Relaxed structures from a DFT study of a free-standing 0.41 nm thick (111) film of NiAl (Pm-3m); 5 atomic layers, both faces Al-terminated

They can include metastable forms, forms that only their symmetry keeps from distorting, and reference structures, such as a clean host or a free molecule. Many lattices were held, and may come from another functional.

A film (3 Al and 2 Ni atoms), relaxed in PBEsol:
5
Lattice="4.0469 0 0 2.0234 3.5047 0 0 0 18.3" pbc="T T F"
Al 4.047 2.336 7.542
Ni 0 0 8.373
Al 2.023 1.168 9.15
Ni 4.047 2.336 9.927
Al 0 0 10.758

A film (3 Al and 2 Ni atoms), relaxed in r2SCAN:
5
Lattice="4.0469 0 0 2.0235 3.5047 0 0 0 18.3" pbc="T T F"
Al 4.047 2.336 7.545
Ni 0 0 8.374
Al 2.023 1.168 9.15
Ni 4.047 2.336 9.926
Al 0 0 10.755
